Relaxed structures: Pm-3m TiIr3(110) on P21/m ZrSe3(001)

1 cell of TiIr3(110) on 1 of ZrSe3(001), with [001] along [010]; the film is strained by −0.3% and −2.1% in the plane and +1.0% along its normal. The learned potential PET-MAD placed the film on the substrate, for up to three pairs of terminations. DFT then relaxed up to 6 Å on each side of the interface, with the rest of the substrate held and the rest of the film rigid, and the same atoms of each slab alone.

The interface (15 Ir, 18 Se, 5 Ti and 6 Zr atoms), relaxed in r2SCAN+rVV10:
44
Lattice="3.761 0 0 0 5.4177 0 0 0 51.84" pbc="T T F"
Se 0.933 2.155 6.538
Se 0.942 5.232 6.513
Zr 2.818 0.978 8.158
Se 2.821 3.69 9.145
Se 0.939 0.977 10.14
Zr 0.94 3.688 11.127
Se 2.821 2.49 12.731
Se 2.821 4.844 12.788
Se 0.94 1.056 15.968
Se 0.94 3.41 16.025
Zr 2.821 2.211 17.629
Se 2.821 4.924 18.602
Se 0.94 2.209 19.618
Zr 0.94 4.922 20.591
Se 2.821 3.724 22.195
Se 2.821 0.66 22.252
Se 0.94 2.29 25.432
Se 0.94 4.644 25.489
Zr 2.821 3.445 27.093
Se 2.821 0.736 28.117
Se 0.94 3.442 29.067
Zr 0.941 0.733 30.139
Se 2.821 2.15 31.534
Se 2.821 4.732 31.534
Ir 0.94 2.117 33.118
Ir 0.94 4.764 33.119
Ti 2.821 0.731 34.488
Ir 2.821 3.44 34.513
Ir 0.94 2.076 35.818
Ir 0.94 4.804 35.818
Ir 2.821 0.731 37.192
Ti 2.821 3.439 37.189
Ir 0.941 2.084 38.559
Ir 0.94 4.795 38.556
Ti 2.821 0.73 39.929
Ir 2.821 3.439 39.929
Ir 0.941 2.08 41.292
Ir 0.941 4.798 41.294
Ir 2.822 0.73 42.684
Ti 2.82 3.441 42.653
Ir 0.942 2.09 44.072
Ir 0.941 4.787 44.07
Ti 2.823 0.732 45.229
Ir 2.823 3.437 45.299

The strained slab of Pm-3m TiIr3(110) alone (15 Ir and 5 Ti atoms), relaxed in r2SCAN+rVV10:
20
Lattice="3.761 0 0 0 5.4177 0 0 0 25.6" pbc="T T F"
Ir 0.937 2.031 6.742
Ir 0.938 4.839 6.742
Ti 2.818 0.727 8.032
Ir 2.818 3.435 8.018
Ir 0.937 2.085 9.375
Ir 0.937 4.784 9.375
Ir 2.818 0.726 10.755
Ti 2.818 3.435 10.776
Ir 0.938 2.079 12.11
Ir 0.937 4.79 12.107
Ti 2.818 0.725 13.48
Ir 2.818 3.434 13.479
Ir 0.938 2.075 14.843
Ir 0.938 4.793 14.844
Ir 2.819 0.725 16.235
Ti 2.816 3.436 16.204
Ir 0.939 2.084 17.623
Ir 0.938 4.782 17.621
Ti 2.82 0.727 18.78
Ir 2.82 3.432 18.85

The interface (15 Ir, 18 Se, 5 Ti and 6 Zr atoms), relaxed in r2SCAN+rVV10:
44
Lattice="3.761 0 0 0 5.4177 0 0 0 53.76" pbc="T T F"
Se 0.933 2.155 7.386
Se 0.942 5.232 7.361
Zr 2.818 0.978 9.007
Se 2.821 3.69 9.994
Se 0.939 0.977 10.989
Zr 0.94 3.688 11.975
Se 2.821 2.49 13.579
Se 2.821 4.844 13.637
Se 0.94 1.056 16.816
Se 0.94 3.41 16.873
Zr 2.821 2.211 18.478
Se 2.821 4.924 19.451
Se 0.94 2.209 20.467
Zr 0.94 4.922 21.439
Se 2.821 3.724 23.044
Se 2.821 0.66 23.101
Se 0.94 2.29 26.28
Se 0.94 4.644 26.337
Zr 2.821 3.445 27.942
Se 2.821 0.75 28.955
Se 0.94 3.458 29.923
Zr 0.94 0.773 30.97
Se 2.82 4.817 32.357
Se 2.82 2.237 32.491
Ir 0.94 2.03 34.063
Ti 0.94 4.766 34.296
Ir 2.82 0.706 35.535
Ir 2.82 3.362 35.541
Ti 0.94 2.031 36.926
Ir 0.94 4.732 36.888
Ir 2.82 0.673 38.256
Ir 2.82 3.376 38.259
Ir 0.939 2.025 39.633
Ti 0.94 4.733 39.633
Ir 2.82 0.672 41.002
Ir 2.82 3.378 41.006
Ti 0.94 2.028 42.374
Ir 0.941 4.735 42.356
Ir 2.822 0.668 43.732
Ir 2.819 3.384 43.73
Ir 0.942 2.028 45.118
Ti 0.943 4.74 45.101
Ir 2.821 0.636 46.361
Ir 2.823 3.421 46.36

The strained slab of Pm-3m TiIr3(110) alone (15 Ir and 5 Ti atoms), relaxed in r2SCAN+rVV10:
20
Lattice="3.761 0 0 0 5.4177 0 0 0 25.6" pbc="T T F"
Ir 0.937 2.047 6.765
Ti 0.937 4.756 6.819
Ir 2.818 0.708 7.968
Ir 2.817 3.386 7.968
Ti 0.937 2.047 9.428
Ir 0.937 4.756 9.354
Ir 2.818 0.694 10.749
Ir 2.818 3.4 10.749
Ir 0.937 2.047 12.121
Ti 0.937 4.755 12.122
Ir 2.817 0.694 13.491
Ir 2.818 3.4 13.494
Ir 0.939 4.756 14.844
Ti 0.937 2.05 14.863
Ir 2.819 0.69 16.22
Ir 2.817 3.405 16.218
Ir 0.939 2.05 17.607
Ti 0.941 4.762 17.59
Ir 2.818 0.657 18.85
Ir 2.821 3.443 18.848
